Relaxed structures: Pm-3m KZnF3(100) on Pbam PbZrO3(100)

6 cells of KZnF3(100) on 1 of PbZrO3(100), with [010] along [001]; the film is strained by +1.5% and −2.5% in the plane and +0.6% along its normal. The learned potential PET-MAD placed the film on the substrate, for up to three pairs of terminations. DFT then relaxed up to 6 Å on each side of the interface, with the rest of the substrate held and the rest of the film rigid, and the same atoms of each slab alone.

The interface (90 F, 30 K, 84 O, 28 Pb, 30 Zn and 28 Zr atoms), relaxed in r2SCAN+rVV10:
290
Lattice="8.193 0 0 0 11.8044 0 0 0 56" pbc="T T F"
O 0.012 1.425 7.22
O 4.096 1.377 7.284
Zr 2.069 1.296 7.835
Zr 6.126 1.264 7.824
Pb 8.155 4.048 7.978
Pb 4.178 4.566 8.039
Pb 8.129 7.485 8.684
O 6.296 2.93 8.802
O 1.898 2.95 8.848
O 2.515 5.718 9.022
O 5.843 5.673 9.001
O 2.061 11.709 9.111
O 6.102 11.785 9.198
O 6.601 8.797 9.304
O 1.728 8.575 9.53
O 0.02 4.567 10.198
Pb 3.655 7.378 10.171
O 4.118 3.993 10.418
Zr 2.071 4.438 10.644
Zr 6.157 10.19 10.584
Zr 1.995 10.26 10.605
Zr 6.132 4.52 10.672
O 4.073 9.98 10.758
Pb 8.167 1.464 10.92
Pb 4.146 1.39 10.961
O 8.188 10.736 11.03
O 6.383 2.796 11.865
O 1.809 2.853 11.916
O 2.296 5.982 11.958
O 2.432 0.032 12.074
O 5.747 0.02 12.09
O 5.976 5.851 12.131
O 6.354 9.026 12.332
O 1.865 9.049 12.366
O 0 1.11 13.258
Pb 0 10.284 13.313
Pb 4.096 10.354 13.27
O 4.096 1.858 13.4
Zr 2.051 7.371 13.502
Zr 6.142 7.371 13.502
Zr 2.051 1.469 13.602
Zr 6.142 1.469 13.602
O 4.096 7.76 13.703
Pb 0 4.382 13.79
Pb 4.096 4.452 13.833
O 0 7.013 13.846
O 1.786 3.086 14.84
O 6.407 3.086 14.84
O 2.232 0 15.022
O 5.961 0 15.022
O 2.439 5.902 15.022
O 5.754 5.902 15.022
O 1.786 8.718 15.204
O 6.407 8.718 15.204
O 0 4.792 16.198
Pb 4.096 7.352 16.21
O 4.096 4.045 16.34
Pb 0 7.422 16.253
Zr 2.051 10.335 16.442
Zr 6.142 10.335 16.442
Zr 2.051 4.433 16.542
Zr 6.142 4.433 16.542
O 4.096 9.947 16.644
Pb 0 1.52 16.731
Pb 4.096 1.45 16.773
O 0 10.694 16.786
O 1.786 2.816 17.78
O 6.407 2.816 17.78
O 2.439 0 17.962
O 5.754 0 17.962
O 2.232 5.902 17.962
O 5.961 5.902 17.962
O 1.786 8.989 18.144
O 6.407 8.989 18.144
O 0 1.11 19.138
Pb 0 10.284 19.194
Pb 4.096 10.354 19.151
O 4.096 1.858 19.281
Zr 2.051 7.371 19.382
Zr 6.142 7.371 19.382
Zr 2.051 1.469 19.482
Zr 6.142 1.469 19.482
O 4.096 7.76 19.584
Pb 0 4.382 19.671
Pb 4.096 4.452 19.714
O 0 7.013 19.727
O 1.786 3.086 20.721
O 6.407 3.086 20.721
O 2.232 0 20.902
O 5.961 0 20.902
O 2.439 5.902 20.902
O 5.754 5.902 20.902
O 1.786 8.718 21.084
O 6.407 8.718 21.084
O 0 4.792 22.078
Pb 0 7.422 22.134
Pb 4.096 7.352 22.091
O 4.096 4.045 22.221
Zr 2.051 10.335 22.323
Zr 6.142 10.335 22.323
Zr 2.051 4.433 22.422
Zr 6.142 4.433 22.422
O 4.096 9.947 22.524
Pb 0.021 1.516 22.646
Pb 4.149 1.428 22.704
O 0 10.645 22.671
O 6.391 2.789 23.61
O 2.213 6 23.738
O 2.425 0.029 23.814
O 1.689 2.933 23.788
O 5.774 11.8 23.844
O 5.891 5.832 23.946
O 6.353 8.993 24.023
O 1.868 9.078 24.096
O 0.004 1.061 24.954
Pb 0.027 10.315 25.031
Pb 4.03 10.385 24.967
O 4.119 1.803 25.176
Zr 2.088 7.319 25.222
Zr 6.124 7.385 25.252
Zr 2.062 1.541 25.434
Zr 6.193 1.484 25.396
O 4.094 7.848 25.495
O 0.001 7.297 25.599
Pb 0.224 4.263 25.738
Pb 4.579 4.411 25.744
O 6.426 3.2 26.393
O 1.56 2.893 26.741
O 2.366 6.077 26.815
O 2.127 11.765 26.784
O 6.122 0.104 26.929
O 5.725 6.074 26.85
O 1.884 8.766 27.105
O 6.339 8.779 27.063
Pb 4.018 7.278 27.797
Pb 0.04 7.547 27.817
Zr 2.066 10.435 28.15
Zr 6.152 10.429 28.146
O 4.108 10.203 28.497
O 0.012 10.246 28.599
K 0.02 1.342 30.245
F 2.092 11.017 30.303
F 6.123 10.973 30.306
K 4.104 1.29 30.361
F 2.072 3.203 30.475
F 6.143 3.203 30.46
K 0.009 5.075 30.523
F 2.024 7.164 30.523
F 6.182 7.164 30.529
K 4.103 5.06 30.573
K 4.109 8.98 30.802
K 0.003 9.008 30.869
F 2.059 1.179 32.372
F 6.152 1.176 32.354
Zn 2.054 3.155 32.442
Zn 6.157 3.152 32.435
F 0.009 11.076 32.437
Zn 2.059 11.062 32.445
F 4.105 11.07 32.431
Zn 6.152 11.059 32.445
F 0.007 3.146 32.483
F 4.108 3.141 32.504
F 2.058 5.127 32.542
F 6.151 5.122 32.537
Zn 2.053 7.087 32.495
Zn 6.154 7.084 32.497
F 2.064 9.107 32.545
F 0.009 7.07 32.602
F 4.102 7.063 32.565
F 6.144 9.105 32.56
K 0.008 1.217 34.48
K 4.104 1.216 34.488
F 2.051 3.125 34.486
F 6.156 3.122 34.484
K 0.006 5.112 34.506
K 4.105 5.114 34.507
F 2.063 7.13 34.51
F 6.144 7.124 34.511
K 0.007 9.083 34.548
K 4.103 9.081 34.537
F 2.056 11.076 34.483
F 6.152 11.082 34.483
F 2.054 1.21 36.514
F 6.151 1.21 36.514
F 0.006 3.177 36.514
Zn 2.054 3.177 36.514
F 4.103 3.177 36.514
Zn 6.151 3.177 36.514
F 2.054 5.145 36.514
F 6.151 5.145 36.514
F 0.006 7.112 36.514
Zn 2.054 7.112 36.514
F 4.103 7.112 36.514
Zn 6.151 7.112 36.514
F 2.054 9.079 36.514
F 6.151 9.079 36.514
F 0.006 11.047 36.514
Zn 2.054 11.047 36.514
F 4.103 11.047 36.514
Zn 6.151 11.047 36.514
K 0.006 1.21 38.544
K 4.103 1.21 38.544
F 2.054 3.177 38.544
F 6.151 3.177 38.544
K 0.006 5.145 38.544
K 4.103 5.145 38.544
F 2.054 7.112 38.544
F 6.151 7.112 38.544
K 0.006 9.079 38.544
K 4.103 9.079 38.544
F 2.054 11.047 38.544
F 6.151 11.047 38.544
F 2.054 1.21 40.574
F 6.151 1.21 40.574
F 0.006 3.177 40.574
Zn 2.054 3.177 40.574
F 4.103 3.177 40.574
Zn 6.151 3.177 40.574
F 2.054 5.145 40.574
F 6.151 5.145 40.574
F 0.006 7.112 40.574
Zn 2.054 7.112 40.574
F 4.103 7.112 40.574
Zn 6.151 7.112 40.574
F 2.054 9.079 40.574
F 6.151 9.079 40.574
F 0.006 11.047 40.574
Zn 2.054 11.047 40.574
F 4.103 11.047 40.574
Zn 6.151 11.047 40.574
K 0.006 1.21 42.604
K 4.103 1.21 42.604
F 2.054 3.177 42.604
F 6.151 3.177 42.604
K 0.006 5.145 42.604
K 4.103 5.145 42.604
F 2.054 7.112 42.604
F 6.151 7.112 42.604
K 0.006 9.079 42.604
K 4.103 9.079 42.604
F 2.054 11.047 42.604
F 6.151 11.047 42.604
F 2.05 1.212 44.627
F 6.147 1.212 44.627
F 0.003 3.177 44.626
Zn 2.051 3.179 44.621
F 4.1 3.177 44.626
Zn 6.148 3.179 44.621
F 2.05 5.147 44.627
F 6.147 5.147 44.627
F 0.003 7.112 44.626
Zn 2.051 7.114 44.621
F 4.1 7.112 44.626
Zn 6.148 7.114 44.621
F 2.05 9.081 44.627
F 6.147 9.081 44.627
F 0.003 11.047 44.626
Zn 2.051 11.049 44.621
F 4.1 11.047 44.626
Zn 6.148 11.049 44.621
F 2.051 3.177 46.644
F 6.147 3.177 46.644
F 2.051 7.112 46.644
F 6.147 7.112 46.644
F 2.051 11.047 46.644
F 6.147 11.047 46.644
K 0.001 1.21 46.705
K 4.098 1.21 46.705
K 0.001 5.144 46.705
K 4.098 5.144 46.705
K 0.001 9.079 46.705
K 4.098 9.079 46.705
Zn 2.048 3.179 48.636
Zn 6.144 3.179 48.636
Zn 2.048 7.114 48.636
Zn 6.144 7.114 48.636
Zn 2.048 11.049 48.636
Zn 6.144 11.049 48.636
F 0 3.179 48.652
F 4.096 3.179 48.652
F 0 7.114 48.652
F 4.096 7.114 48.652
F 0 11.049 48.652
F 4.096 11.049 48.652
F 2.046 1.21 48.766
F 6.143 1.21 48.766
F 2.046 5.145 48.766
F 6.143 5.145 48.766
F 2.046 9.08 48.766
F 6.143 9.08 48.766

The strained slab of Pm-3m KZnF3(100) alone (90 F, 30 K and 30 Zn atoms), relaxed in r2SCAN+rVV10:
150
Lattice="8.193 0 0 0 11.8044 0 0 0 32" pbc="T T F"
F 2.042 3.214 6.843
F 6.139 3.214 6.843
F 2.042 7.149 6.843
F 6.139 7.149 6.843
F 2.042 11.083 6.843
F 6.139 11.083 6.843
K 4.091 1.245 7.003
K 8.187 1.245 7.003
K 4.091 5.18 7.003
K 8.187 5.18 7.003
K 4.091 9.115 7.003
K 8.187 9.115 7.003
Zn 2.042 3.215 8.842
Zn 6.139 3.215 8.842
Zn 2.042 7.149 8.842
Zn 6.139 7.149 8.842
Zn 2.042 11.084 8.842
Zn 6.139 11.084 8.842
F 2.043 1.247 8.889
F 6.139 1.247 8.889
F 4.092 3.212 8.884
F 8.188 3.212 8.884
F 2.043 5.182 8.889
F 6.139 5.182 8.889
F 4.092 7.147 8.884
F 8.188 7.147 8.884
F 2.043 9.117 8.889
F 6.139 9.117 8.889
F 4.092 11.082 8.884
F 8.188 11.082 8.884
K 4.094 1.246 10.914
K 8.191 1.246 10.914
F 2.045 3.213 10.882
F 6.142 3.213 10.882
K 4.094 5.18 10.914
K 8.191 5.18 10.914
F 2.045 7.148 10.882
F 6.142 7.148 10.882
K 4.094 9.115 10.914
K 8.191 9.115 10.914
F 2.045 11.083 10.882
F 6.142 11.083 10.882
F 2.046 1.247 12.905
F 6.143 1.247 12.905
Zn 2.046 3.215 12.905
F 4.094 3.215 12.905
Zn 6.143 3.215 12.905
F 8.191 3.215 12.905
F 2.046 5.182 12.905
F 6.143 5.182 12.905
Zn 2.046 7.149 12.905
F 4.094 7.149 12.905
Zn 6.143 7.149 12.905
F 8.191 7.149 12.905
F 2.046 9.117 12.905
F 6.143 9.117 12.905
Zn 2.046 11.084 12.905
F 4.094 11.084 12.905
Zn 6.143 11.084 12.905
F 8.191 11.084 12.905
K 4.094 1.247 14.935
K 8.191 1.247 14.935
F 2.046 3.215 14.935
F 6.143 3.215 14.935
K 4.094 5.182 14.935
K 8.191 5.182 14.935
F 2.046 7.149 14.935
F 6.143 7.149 14.935
K 4.094 9.117 14.935
K 8.191 9.117 14.935
F 2.046 11.084 14.935
F 6.143 11.084 14.935
F 2.046 1.247 16.965
F 6.143 1.247 16.965
Zn 2.046 3.215 16.965
F 4.094 3.215 16.965
Zn 6.143 3.215 16.965
F 8.191 3.215 16.965
F 2.046 5.182 16.965
F 6.143 5.182 16.965
Zn 2.046 7.149 16.965
F 4.094 7.149 16.965
Zn 6.143 7.149 16.965
F 8.191 7.149 16.965
F 2.046 9.117 16.965
F 6.143 9.117 16.965
Zn 2.046 11.084 16.965
F 4.094 11.084 16.965
Zn 6.143 11.084 16.965
F 8.191 11.084 16.965
K 4.094 1.247 18.995
K 8.191 1.247 18.995
F 2.046 3.215 18.995
F 6.143 3.215 18.995
K 4.094 5.182 18.995
K 8.191 5.182 18.995
F 2.046 7.149 18.995
F 6.143 7.149 18.995
K 4.094 9.117 18.995
K 8.191 9.117 18.995
F 2.046 11.084 18.995
F 6.143 11.084 18.995
F 2.042 1.249 21.018
F 6.139 1.249 21.018
Zn 2.043 3.217 21.012
F 4.092 3.215 21.017
Zn 6.14 3.217 21.012
F 8.188 3.215 21.017
F 2.042 5.184 21.018
F 6.139 5.184 21.018
F 4.092 7.15 21.017
F 8.188 7.15 21.017
Zn 2.043 7.151 21.012
Zn 6.14 7.151 21.012
F 2.042 9.119 21.018
F 6.139 9.119 21.018
Zn 2.043 11.086 21.012
F 4.092 11.084 21.017
Zn 6.14 11.086 21.012
F 8.188 11.084 21.017
F 2.042 3.215 23.035
F 6.139 3.215 23.035
F 2.042 7.149 23.035
F 6.139 7.149 23.035
F 2.042 11.084 23.035
F 6.139 11.084 23.035
K 4.09 1.247 23.096
K 8.186 1.247 23.096
K 4.09 5.182 23.096
K 8.186 5.182 23.096
K 4.09 9.117 23.096
K 8.186 9.117 23.096
Zn 2.039 3.217 25.026
F 4.088 3.217 25.043
Zn 6.136 3.217 25.026
F 8.185 3.217 25.043
Zn 2.039 7.152 25.026
F 4.088 7.152 25.043
Zn 6.136 7.152 25.026
F 8.185 7.152 25.043
Zn 2.039 11.086 25.026
F 4.088 11.087 25.043
Zn 6.136 11.086 25.026
F 8.185 11.087 25.043
F 2.038 1.248 25.157
F 6.135 1.248 25.157
F 2.038 5.183 25.157
F 6.135 5.183 25.157
F 2.038 9.117 25.157
F 6.135 9.117 25.157
